Relaxed crystal structures

Mn3Sn (P63/mmc), relaxed in PBE:
{"group": "P6_3/mmc", "cell": {"a": 5.494, "c": 4.391}, "sites": [["Mn", "6h", 0.8453, 0.6906, 0.25], ["Sn", "2c", "1/3", "2/3", 0.25]]}
